Relaxed surfaces of InSi3Bi (P21/m)

Miller indices refer to the conventional cell with roughly a = 6.7 Å, b = 3.8 Å, c = 8.8 Å, beta = 101.0°. A slab's termination, or an adsorbate's site, needn't be the most stable one. Unless it was free, the lattice is the bulk crystal's, which may come from another functional.

A (10-1) slab (6 Bi, 6 In and 18 Si atoms), relaxed in r2SCAN+rVV10:
30
Lattice="3.6868 0 0 0 9.9664 0 0 0 31.2231" pbc="T T F"
In 2.765 1.586 7.21
Si 2.765 8.887 8.047
Bi 0.922 4.313 8.127
Si 0.922 7.854 9.271
Si 2.765 6.149 9.557
Si 0.922 2.091 9.775
Si 2.765 0.417 9.965
Si 0.922 9.229 11.251
In 0.922 5.816 11.795
Bi 2.765 3.04 11.853
In 2.765 8.206 13.152
Bi 0.922 1.121 13.884
Si 2.765 5.296 14.027
Si 0.922 4.19 15.297
Si 0.922 8.437 15.427
Si 2.765 2.564 15.796
Si 2.765 6.812 15.926
Si 0.922 5.705 17.196
Bi 2.765 9.88 17.339
In 0.922 2.795 18.071
In 2.765 5.185 19.428
Bi 0.922 7.961 19.37
Si 2.765 1.773 19.972
Si 0.922 0.618 21.258
Si 2.765 8.911 21.448
Si 0.922 4.853 21.666
Si 2.765 3.147 21.952
Bi 2.765 6.689 23.096
Si 0.922 2.114 23.177
In 0.922 9.415 24.013
